Relaxed point defects in MgO (Fm-3m)

Each is one defect in a periodic cell, named by the atoms that it adds and removes. Nearby atoms may have rearranged, and its site needn't be the most stable one. Unless it was free, the lattice is the bulk crystal's, which may come from another functional.

One interstitial H atom (HMg39O39, charge +1), loosely relaxed in r2SCAN:
79
Lattice="-6.3065 4.2043 6.3065 -6.3065 -6.3065 4.2043 6.3065 4.2043 6.3065" pbc="T T T"
O -2.106 -2.112 2.104
Mg -2.106 -0.007 2.103
O 0.003 -0.003 2.107
Mg -4.263 -4.148 4.025
O -4.213 -2.106 4.198
Mg -2.106 -2.101 4.206
Mg -4.205 0.007 4.197
O -2.108 0.001 4.205
Mg -0.017 -0.002 4.21
O -4.197 2.112 4.217
Mg -2.104 2.107 4.209
O 0.019 2.1 4.183
Mg 2.113 2.095 4.268
Mg -6.377 -4.212 6.296
O -4.196 -4.216 6.297
O -6.287 -2.122 6.302
O -2.098 -2.107 6.311
Mg -4.195 -2.038 6.294
Mg -6.308 0 6.303
O -4.206 0.004 6.303
Mg -2.103 0.006 6.302
O -0.005 0.007 6.298
O -6.299 2.105 6.314
Mg -4.202 2.092 6.306
O -2.106 2.111 6.312
Mg -0.007 2.11 6.305
O 2.104 2.106 6.307
O 4.206 4.205 6.307
O -8.414 -2.097 8.411
Mg -6.308 -2.109 8.407
O -4.201 -2.123 8.386
Mg -2.097 -2.096 8.418
Mg -8.406 -0.005 8.393
O -6.316 -0.012 8.409
Mg -4.206 -0.008 8.409
O -2.104 -0.004 8.403
Mg -0.024 0.002 8.382
Mg -6.329 2.077 8.412
O -4.21 2.062 8.414
Mg -2.098 2.093 8.409
O -0.007 2.108 8.405
Mg 2.101 2.125 8.382
O -2.142 4.246 8.413
Mg 0.013 4.2 8.409
O 2.108 4.204 8.41
Mg -4.26 4.034 8.465
Mg -8.416 -2.093 10.517
O -6.311 -2.097 10.515
Mg -4.202 -2.098 10.513
Mg -0.004 -2.099 10.512
Mg -6.293 -0.005 10.503
O -4.199 -0.012 10.507
Mg -2.106 -0.001 10.503
O 0.003 0.008 10.505
O -6.31 2.092 10.512
Mg -4.204 2.073 10.529
O -2.107 2.104 10.505
Mg -0.015 2.115 10.508
O -4.212 4.201 10.507
Mg -2.102 4.205 10.511
O -0.001 4.21 10.507
O -2.095 6.311 10.507
Mg 0.027 6.31 10.535
O -10.517 -2.058 10.553
O -8.453 0.003 10.555
H -9.946 -0.559 12.039
O -6.265 0.004 12.618
Mg -4.196 -0.003 12.615
O -2.113 0 12.612
Mg -6.281 2.123 12.612
O -4.198 2.103 12.608
Mg -2.103 2.106 12.609
Mg -4.202 4.203 12.606
O -2.096 4.206 12.605
Mg -2.093 6.31 12.616
Mg -8.234 0.056 12.671
O -6.298 2.105 14.716
Mg -4.202 2.098 14.701
O -4.211 4.212 14.671

One interstitial H atom (HMg39O39, atomic moments summing to 0.8 μB), loosely relaxed in r2SCAN:
79
Lattice="-6.3065 4.2043 6.3065 -6.3065 -6.3065 4.2043 6.3065 4.2043 6.3065" pbc="T T T"
O -2.103 -2.102 2.103
Mg -2.095 0.006 2.11
O 0.01 0 2.113
Mg -4.207 -4.207 4.202
O -4.201 -2.102 4.201
Mg -2.102 -2.102 4.201
Mg -4.206 0.002 4.2
O -2.105 0 4.199
Mg -0.003 0 4.205
O -4.198 2.106 4.201
Mg -2.098 2.103 4.2
O 0.002 2.105 4.203
Mg 2.082 2.078 4.178
H 3.153 3.153 5.252
Mg -6.311 -4.203 6.302
O -4.205 -4.206 6.301
O -6.317 -2.1 6.292
Mg -4.211 -2.097 6.291
O -2.103 -2.102 6.299
Mg -6.304 -0.001 6.302
O -4.203 0.011 6.293
Mg -2.103 0.002 6.298
O -0.011 -0.014 6.303
O -6.31 2.104 6.3
Mg -4.21 2.102 6.302
O -2.11 2.102 6.299
Mg -0.018 2.092 6.311
O -4.197 4.2 6.303
Mg -2.097 4.203 6.303
O 0.002 4.201 6.301
O 2.032 2.038 6.368
O -4.275 -2.038 8.34
O -8.417 -2.102 8.409
Mg -6.326 -2.092 8.398
Mg -2.084 -2.079 8.381
Mg -8.41 -0.002 8.41
O -6.318 0.013 8.405
Mg -4.213 0.011 8.4
O -2.104 0.003 8.403
Mg 0.002 0.001 8.406
Mg -6.305 2.106 8.406
O -4.203 2.1 8.406
Mg -2.102 2.101 8.403
O -0.01 2.101 8.416
Mg 2.096 2.097 8.418
Mg -4.205 4.199 8.403
O -2.106 4.194 8.394
Mg -0.004 4.204 8.406
O 2.103 4.206 8.408
O -2.033 6.242 10.443
Mg -12.596 -2.095 10.517
Mg -4.224 -2.079 10.531
O -8.413 0 10.509
Mg -6.31 0.001 10.503
O -4.205 0.004 10.508
Mg -2.098 0.013 10.512
O 0.008 0.011 10.509
O -6.308 2.102 10.507
Mg -4.207 2.102 10.507
O -2.108 2.102 10.507
Mg -0.002 2.102 10.507
O -4.205 4.2 10.507
Mg -2.097 4.192 10.502
O 0.009 4.194 10.506
Mg 0.017 6.299 10.497
O -2.033 -2.037 10.571
Mg -8.402 -0.006 12.598
O -6.298 0 12.596
Mg -4.205 0.005 12.612
O -2.106 0.01 12.62
Mg -6.305 2.098 12.609
O -4.203 2.104 12.609
Mg -2.102 2.103 12.612
Mg -4.213 4.193 12.615
O -2.104 4.202 12.611
Mg -2.084 6.284 12.633
O -6.311 2.1 14.715
Mg -4.211 2.103 14.712
O -4.203 4.193 14.722

One interstitial N atom (Mg39NO39, charge -3), loosely relaxed in r2SCAN:
79
Lattice="-6.3065 4.2043 6.3065 -6.3065 -6.3065 4.2043 6.3065 4.2043 6.3065" pbc="T T T"
O -2.11 -2.154 2.12
Mg -2.039 -0.087 2.071
O 0.042 -0.027 2.106
N -3.016 1.169 2.982
Mg -4.133 0.076 4.086
Mg -4.187 -4.206 4.203
Mg -2.097 -2.164 4.237
O -4.203 -2.136 4.216
Mg 0.011 -0.021 4.235
Mg -2.059 2.139 4.223
O 0.036 2.108 4.21
Mg 2.095 2.098 4.21
O -1.823 -0.347 4.547
O -4.549 2.376 4.525
O 2.119 2.013 6.24
Mg -6.224 -4.209 6.291
O -4.191 -4.202 6.329
Mg -4.173 -2.053 6.294
O -6.156 -1.942 6.344
Mg -6.265 0.046 6.286
O -4.176 0.039 6.34
O -2.095 2.118 6.328
Mg 0.021 2.105 6.33
Mg 2.077 4.171 6.32
O 4.209 4.164 6.285
O -2.129 -2.199 6.401
Mg -2.092 -0.007 6.361
O 0.064 0.006 6.379
O -6.402 2.101 6.406
Mg -4.223 2.121 6.351
O 1.728 3.835 8.145
O -8.414 -2.06 8.401
Mg -6.302 -2.095 8.37
O -4.199 -2.109 8.438
Mg -2.125 -2.12 8.429
Mg -8.395 -0.004 8.406
O -6.308 0.007 8.418
Mg -4.222 -0.01 8.412
O -2.145 -0.015 8.414
Mg -0.007 -0.02 8.408
O -0.113 1.995 8.423
Mg 2.05 2.025 8.428
Mg -6.312 2.086 8.444
O -4.217 2.1 8.401
Mg -2.126 2.1 8.396
Mg -4.205 4.202 8.414
O -2.123 4.231 8.386
Mg -0.081 4.15 8.418
O -6.395 -2.103 10.424
O 0.134 -0.061 10.392
O -2.173 2.24 10.38
Mg -12.586 -2.11 10.491
Mg -8.428 -2.099 10.49
O -8.409 -0.003 10.515
Mg -6.304 -0.041 10.509
O -4.219 -0.017 10.477
Mg -2.105 -0.023 10.468
O -6.233 2.005 10.513
Mg -4.192 2.088 10.503
O -4.22 4.203 10.492
Mg -2.112 4.216 10.499
O -0.039 4.215 10.515
O -2.124 6.279 10.525
Mg -0.071 6.322 10.534
O -10.48 -2.044 10.585
Mg -0.066 2.046 10.568
O -1.598 0.509 12.144
Mg -8.42 -0.011 12.624
O -6.355 -0.007 12.603
Mg -4.281 0.045 12.589
Mg -6.348 2.117 12.61
O -4.232 2.133 12.598
Mg -2.108 2.19 12.601
Mg -4.212 4.19 12.605
O -2.11 4.208 12.609
Mg -2.131 6.284 12.635
Mg -4.234 2.113 14.722
O -6.396 2.151 14.697
O -4.167 4.185 14.702

One interstitial N atom (Mg39NO39, charge -1), loosely relaxed in r2SCAN:
79
Lattice="-6.3065 4.2043 6.3065 -6.3065 -6.3065 4.2043 6.3065 4.2043 6.3065" pbc="T T T"
Mg -0.018 0.002 0.02
O -2.126 -2.097 2.095
Mg -2.129 -0.019 2.126
O -0.078 -0.034 2.108
Mg -4.283 -4.19 4.017
Mg -2.12 -2.155 4.222
O -4.238 -2.099 4.183
Mg -4.212 -0.016 4.222
O -2.129 -0.009 4.222
Mg -0.013 0.033 4.209
O -4.216 2.087 4.212
Mg -2.141 2.116 4.256
O -0.113 2.122 4.313
Mg 2.078 2.119 4.36
O -4.26 4.159 6.238
Mg -6.473 -4.192 6.327
Mg -4.251 -2.155 6.345
O -2.085 -2.093 6.333
O -6.415 -2.028 6.31
Mg -6.311 0.006 6.31
O -4.21 -0.008 6.311
Mg -2.124 -0.005 6.311
O -0.02 0.012 6.326
O -6.316 2.099 6.32
Mg -4.216 2.118 6.333
O -2.139 2.113 6.344
Mg -0.053 2.123 6.341
O 0.002 4.212 6.334
O 4.187 4.214 6.322
O 2.089 2.119 6.351
N -4.602 -4.118 6.695
O -8.439 -2.097 8.405
Mg -6.32 -2.103 8.415
Mg -2.132 -2.094 8.423
Mg -8.38 0.004 8.379
O -6.277 0.024 8.377
Mg -4.214 0.016 8.409
O -2.124 0.016 8.414
Mg -0.052 0.003 8.396
Mg -6.316 2.119 8.427
O -4.219 2.133 8.425
Mg -2.125 2.125 8.426
O -0.005 2.091 8.423
Mg 2.09 2.118 8.405
Mg 0.011 4.186 8.424
O 2.093 4.21 8.418
Mg -4.233 4.329 8.439
O -4.212 -2.027 8.504
O -2.027 4.16 8.46
O -8.24 0.014 10.345
Mg -4.22 -2.071 10.535
Mg -8.448 -2.025 10.55
Mg -6.274 0.009 10.478
O -4.208 0.029 10.53
Mg -2.133 0.009 10.506
O -0.049 0.003 10.487
O -6.304 2.124 10.53
Mg -4.217 2.123 10.518
O -2.122 2.1 10.527
Mg -0.025 2.109 10.537
Mg -2.113 4.21 10.522
O 0.003 4.214 10.523
O -2.075 6.316 10.549
O -4.206 4.172 10.588
Mg 0.02 6.309 10.554
O -9.884 -0.183 11.993
O -6.254 0.011 12.635
Mg -4.211 0.009 12.626
O -2.159 0.001 12.626
Mg -6.301 2.133 12.617
O -4.219 2.109 12.634
Mg -2.139 2.13 12.624
Mg -4.22 4.21 12.633
O -2.122 4.231 12.618
Mg -2.098 6.317 12.633
Mg -8.212 0.017 12.687
O -6.327 2.105 14.718
Mg -4.219 2.086 14.711
O -4.233 4.208 14.673

One interstitial N atom (Mg39NO39, charge -2, atomic moments summing to 0.8 μB), loosely relaxed in r2SCAN:
79
Lattice="-6.3065 4.2043 6.3065 -6.3065 -6.3065 4.2043 6.3065 4.2043 6.3065" pbc="T T T"
O -2.129 -2.129 2.126
Mg -2.142 -0.077 2.134
O 0.001 -0.063 2.128
Mg -4.194 -4.257 4.202
O -4.22 -2.143 4.228
Mg -2.135 -2.131 4.232
Mg -4.234 -0.034 4.233
Mg -0.046 -0.013 4.232
Mg 2.073 2.097 4.23
O -2.123 -0.096 4.295
O -4.301 2.071 4.286
Mg -2.138 2.074 4.272
O -0.003 2.091 4.267
O -4.219 -4.234 6.334
Mg -4.187 -2.105 6.347
O -2.12 -2.144 6.338
Mg -6.309 0.012 6.338
O -4.159 0.034 6.336
Mg -2.12 -0.025 6.342
O -0.03 -0.02 6.332
O -6.349 2.075 6.328
Mg -4.223 2.075 6.326
O -2.096 2.082 6.333
Mg -0.011 2.085 6.332
O 2.082 2.078 6.334
O -4.168 4.124 6.324
O 4.186 4.131 6.31
Mg -6.305 4.157 6.306
Mg -2.114 4.189 6.317
O -0.022 4.186 6.325
Mg -6.325 -4.292 6.383
Mg 2.082 4.178 6.353
O -6.058 -1.86 6.548
Mg -6.3 -2.095 8.442
Mg -2.107 -2.134 8.442
Mg -8.414 -0.016 8.415
Mg -4.235 -0.023 8.425
O -2.127 -0.037 8.426
Mg -0.004 -0.048 8.398
Mg -6.334 2.086 8.433
O -4.281 2.074 8.376
Mg -2.146 2.09 8.4
O -0.037 2.061 8.417
Mg 2.054 2.052 8.445
O 1.998 4.102 8.436
Mg -4.217 4.169 8.423
O -2.122 4.242 8.364
Mg -0.049 4.152 8.442
O -8.426 -2.092 8.461
O -4.162 -2.131 8.493
O -6.34 0.039 8.482
O 0.233 -0.251 10.276
O -2.356 2.326 10.28
Mg -2.183 -0.073 10.546
O -8.429 -0.004 10.527
Mg -6.335 -0.015 10.53
O -4.274 -0.025 10.51
O -6.343 2.089 10.545
Mg -4.256 2.104 10.503
O -4.292 4.243 10.53
Mg -2.152 4.208 10.508
O -0.037 4.182 10.529
O -2.13 6.273 10.525
Mg -0.036 6.264 10.53
Mg -0.069 2.024 10.596
O -1.154 0.94 11.684
Mg -8.439 -0.023 12.627
O -6.347 -0.031 12.62
Mg -4.29 -0.036 12.648
Mg -6.335 2.076 12.628
O -4.275 2.112 12.629
Mg -4.226 4.189 12.611
O -2.128 4.192 12.625
Mg -2.131 6.273 12.634
Mg -2.194 2.075 12.681
N -2.356 -0.245 12.846
O -6.337 2.015 14.675
Mg -4.235 2.07 14.741
O -4.161 4.18 14.665

One interstitial N atom (Mg39NO39, charge +2, atomic moments summing to 0.8 μB), loosely relaxed in r2SCAN:
79
Lattice="-6.3065 4.2043 6.3065 -6.3065 -6.3065 4.2043 6.3065 4.2043 6.3065" pbc="T T T"
Mg -0.01 -0.012 0.01
O -2.115 -2.174 2.12
Mg -2.098 -0.243 2.125
O -0.029 0.005 2.118
Mg -4.177 -4.227 4.192
O -4.213 -2.123 4.211
Mg -2.113 -2.148 4.237
Mg -4.231 -0.026 4.225
O -2.117 -0.014 4.218
Mg -0.008 -0.017 4.218
O -4.232 2.089 4.229
O -0.028 2.09 4.194
Mg 2.115 2.092 4.243
Mg -2.099 2.084 4.442
Mg -6.068 -4.24 6.334
O -4.151 -4.219 6.317
O -6.294 -2.1 6.315
Mg -4.175 -2.096 6.312
O -2.113 -2.108 6.311
Mg -6.307 0.019 6.313
O -4.22 -0.005 6.314
Mg -2.113 -0.028 6.332
O -0.01 -0.006 6.309
O -6.321 2.102 6.325
Mg 0.009 2.094 6.336
O 2.087 2.096 6.329
O -4.216 4.184 6.319
Mg -2.119 4.209 6.338
O -0.018 4.188 6.323
Mg 2.084 4.191 6.315
Mg -4.237 2.095 6.361
O -2.118 2.092 6.375
O 4.189 4.222 6.355
O -8.424 -2.154 8.384
Mg -6.315 -2.118 8.42
O -4.215 -2.114 8.418
Mg -2.118 -2.136 8.401
Mg -8.417 -0.016 8.425
O -6.319 -0.024 8.412
Mg -4.238 -0.02 8.405
O -2.114 -0.021 8.374
Mg 0.005 -0.024 8.387
Mg 2.078 2.044 8.424
Mg -6.302 2.066 8.431
O -4.225 2.079 8.431
Mg -2.121 2.103 8.417
O -0.006 2.084 8.422
Mg -4.193 4.164 8.427
O -2.124 4.185 8.422
Mg -0.066 4.168 8.426
O 2.073 4.181 8.423
Mg -2.123 -0.009 10.316
O -8.419 -0.026 10.507
Mg -6.35 -0.02 10.492
O -4.203 -0.017 10.548
O 0.012 -0.02 10.5
O -6.321 2.082 10.522
Mg -4.221 2.091 10.519
O -2.117 2.099 10.509
Mg -0.004 2.096 10.513
O -4.223 4.195 10.524
Mg -2.123 4.213 10.499
O -0.017 4.2 10.522
O -2.123 6.301 10.537
Mg -0.065 6.297 10.545
O -1.658 0.312 12.3
Mg -8.43 -0.015 12.625
O -6.405 -0.015 12.625
Mg -4.501 0.007 12.604
Mg -6.352 2.116 12.617
O -4.205 2.062 12.619
Mg -2.125 2.294 12.608
Mg -4.234 4.207 12.614
O -2.116 4.235 12.617
Mg -2.123 6.286 12.616
N -2.551 -0.293 12.897
O -6.325 2.084 14.721
Mg -4.223 2.086 14.724
O -4.216 4.172 14.714

One interstitial F atom (FMg39O39, atomic moments summing to 0.9 μB), loosely relaxed in r2SCAN:
79
Lattice="-6.3065 4.2043 6.3065 -6.3065 -6.3065 4.2043 6.3065 4.2043 6.3065" pbc="T T T"
O -2.108 -2.127 2.108
Mg -2.099 0.002 2.102
O 0.02 -0.01 2.102
F -3.581 1.49 3.597
Mg -4.193 -4.199 4.207
O -4.197 -2.144 4.198
Mg -2.063 -2.138 4.199
Mg -4.197 -0.167 4.197
O -1.984 -0.119 4.224
Mg 0.034 -0.045 4.196
Mg -1.923 2.092 4.192
O 0.051 2.095 4.189
Mg 2.111 2.088 4.189
O -4.694 2.573 4.665
Mg -6.271 -4.218 6.259
O -4.191 -4.199 6.31
O -6.278 -2.094 6.292
Mg -4.19 -2.12 6.31
O -2.099 -2.132 6.3
Mg -6.305 0.009 6.298
O -4.194 0.004 6.274
Mg -2.08 -0.022 6.276
O 0.027 -0.007 6.297
O -2.102 2.091 6.269
Mg 0.025 2.087 6.3
O 2.11 2.066 6.271
Mg -2.107 4.195 6.297
Mg 2.112 4.164 6.271
O -6.389 2.088 6.383
Mg -4.203 2.102 6.44
O 2.077 4.09 8.296
O -8.408 -2.134 8.39
Mg -6.285 -2.099 8.387
O -4.199 -2.105 8.393
Mg -2.117 -2.088 8.397
Mg -8.384 -0.005 8.39
O -6.294 -0.018 8.398
Mg -4.197 -0.012 8.396
O -2.115 0.017 8.379
Mg -0.01 0.006 8.39
Mg -6.325 2.099 8.421
O -4.196 2.095 8.425
Mg -2.087 2.099 8.397
O -0.002 2.083 8.391
Mg 2.113 2.069 8.375
Mg -4.196 4.217 8.415
O -2.082 4.194 8.403
Mg 0.019 4.179 8.384
O -6.309 -2.12 10.48
O -2.106 -2.113 10.492
O -8.387 -0.015 10.496
Mg -6.304 -0.024 10.487
O -4.194 -0.021 10.463
Mg -2.065 -0.016 10.472
O 0.028 0.006 10.472
O -6.266 2.055 10.511
Mg -4.187 2.088 10.491
O -2.09 2.1 10.484
Mg -0.003 2.082 10.498
O -4.189 4.18 10.499
Mg -2.099 4.176 10.499
O 0.027 4.203 10.496
O -2.133 6.286 10.498
Mg -0.156 6.294 10.502
O -10.493 -2.027 10.583
Mg -4.198 -0.015 12.446
O -1.985 0.018 12.495
Mg -8.41 -0.016 12.59
O -6.281 -0.022 12.612
Mg -6.301 2.091 12.62
O -4.189 2.063 12.61
Mg -2.075 2.074 12.588
Mg -4.192 4.19 12.585
O -2.1 4.177 12.597
Mg -2.117 6.3 12.629
Mg 0.007 8.397 12.598
O -6.391 2.178 14.698
Mg -4.197 2.24 14.704
O -4.186 4.22 14.693

One interstitial C atom (CMg39O39, charge +2), loosely relaxed in r2SCAN:
79
Lattice="-6.3065 4.2043 6.3065 -6.3065 -6.3065 4.2043 6.3065 4.2043 6.3065" pbc="T T T"
O -2.097 -2.107 2.116
Mg -2.162 -0.038 2.109
O 0.019 0.037 2.103
Mg -4.172 -4.21 3.983
Mg -6.309 -6.294 4.209
Mg -2.081 -2.105 4.209
Mg -4.21 0.025 4.191
O -2.11 0.006 4.199
Mg -0.001 0.012 4.195
O -4.215 2.118 4.23
Mg -2.165 2.108 4.248
O 0.005 2.109 4.18
O -4.198 -2.157 4.255
Mg 2.142 2.108 4.429
O -3.68 -4.31 6.336
Mg -6.739 -4.169 6.295
C -4.837 -4.205 6.31
O -6.327 -2.103 6.302
O -2.095 -2.112 6.302
Mg -4.182 -1.881 6.299
Mg -6.321 0.028 6.3
O -4.197 0.049 6.299
Mg -2.073 0.026 6.296
O 0.009 0.02 6.29
O -6.3 2.122 6.328
Mg -4.204 2.099 6.304
O -2.099 2.114 6.314
Mg -0.014 2.11 6.333
O 0.013 4.198 6.301
Mg 2.097 4.218 6.328
O 4.197 4.209 6.316
O 2.106 2.109 6.357
O -8.416 -2.105 8.402
Mg -6.311 -2.106 8.402
O -4.198 -2.149 8.352
Mg -2.081 -2.108 8.405
Mg -8.382 -0.005 8.385
O -6.302 -0.015 8.39
Mg -4.206 0.006 8.406
O -2.103 -0.014 8.394
Mg -0.015 -0.006 8.382
Mg -6.317 2.072 8.415
O -4.199 2.053 8.414
Mg -2.07 2.076 8.415
O 0.009 2.081 8.423
Mg 2.103 2.103 8.405
Mg -4.158 3.978 8.413
O -2.071 4.196 8.412
Mg 0.036 4.164 8.416
O 2.094 4.178 8.424
Mg -8.387 -2.099 10.513
O -8.392 -0.004 10.518
Mg -6.271 -0.006 10.47
O -4.214 -0.016 10.483
Mg -2.168 -0.006 10.461
O -0.005 0.003 10.526
O -6.294 2.11 10.502
Mg -4.207 2.082 10.525
O -2.11 2.094 10.514
Mg -0.006 2.102 10.514
O -4.196 4.25 10.471
Mg -2.081 4.207 10.507
O 0.011 4.204 10.518
O -2.08 6.311 10.508
Mg 0.035 6.315 10.549
O -10.503 -2.059 10.556
Mg -8.095 0.01 12.61
O -6.213 0.001 12.61
Mg -4.232 0.002 12.614
O -2.266 0.001 12.613
Mg -6.274 2.142 12.605
O -4.219 2.129 12.599
Mg -2.175 2.159 12.607
Mg -4.202 4.205 12.616
O -2.101 4.221 12.602
Mg -2.074 6.316 12.638
O -6.294 2.112 14.717
Mg -4.207 2.089 14.694
O -4.2 4.201 14.666

One interstitial C atom (CMg39O39, charge -2), loosely relaxed in r2SCAN:
79
Lattice="-6.3065 4.2043 6.3065 -6.3065 -6.3065 4.2043 6.3065 4.2043 6.3065" pbc="T T T"
O -2.134 -2.062 2.068
O -0.087 -0.058 2.115
Mg -2.123 0.01 2.114
O -4.215 -2.024 4.139
Mg -4.325 -4.089 4.169
Mg -2.101 -2.089 4.2
Mg -4.214 0.008 4.206
O -2.122 0.02 4.216
Mg -0.021 0.044 4.222
O -4.22 2.062 4.173
Mg -2.14 2.145 4.259
O -0.099 2.14 4.297
Mg 2.07 2.129 4.252
O -4.36 4.012 6.125
Mg -6.36 -4.181 6.334
Mg -4.237 -2.057 6.33
O -6.402 -2.025 6.342
O -2.055 -2.017 6.312
Mg -6.329 0.011 6.321
O -4.211 0.015 6.315
Mg -2.115 0.023 6.314
O -0.014 0.033 6.324
O -6.343 2.072 6.327
Mg -4.23 2.088 6.315
O -2.144 2.101 6.345
O 2.081 2.127 6.32
Mg -0.059 2.153 6.34
Mg 6.29 4.2 6.306
C -4.315 -4.102 6.412
O -8.45 -2.077 8.423
Mg -6.351 -2.076 8.45
Mg -2.141 -2.082 8.421
Mg -8.411 0.019 8.395
O -6.279 0.026 8.383
Mg -4.223 0.026 8.425
O -2.135 0.018 8.418
Mg -0.031 0.002 8.402
Mg -6.341 2.098 8.423
O -4.228 2.106 8.443
Mg -2.102 2.09 8.441
O 0.026 2.071 8.417
Mg 2.092 2.122 8.397
Mg 0.004 4.198 8.438
O 2.09 4.226 8.4
O -4.238 -2.012 8.499
Mg -4.315 4.177 8.522
O -1.923 4.014 8.571
O -8.221 0.156 10.314
O -0.088 0.005 10.448
O -6.321 -2.069 10.548
Mg -4.231 -2.074 10.529
O -2.128 -2.08 10.521
Mg -6.301 0.026 10.51
O -4.218 0.03 10.545
Mg -2.124 0.007 10.526
Mg -4.212 2.11 10.547
Mg -0.023 2.115 10.541
O -6.282 2.152 10.529
Mg -2.106 4.203 10.531
Mg 0.004 6.315 10.545
O -2.124 2.072 10.57
O -4.218 4.153 10.604
O 0.02 4.212 10.557
O -2.047 6.322 10.592
Mg -8.571 -1.938 10.674
O -9.736 -0.764 11.835
O -6.314 0.025 12.638
Mg -4.225 0.006 12.631
O -2.132 0.006 12.635
Mg -6.316 2.136 12.614
O -4.227 2.103 12.645
Mg -2.132 2.118 12.644
Mg -4.228 4.223 12.637
O -2.139 4.223 12.632
Mg -2.112 6.325 12.625
Mg -8.38 0.117 12.732
O -6.355 2.116 14.688
Mg -4.234 2.095 14.711
O -4.231 4.219 14.713
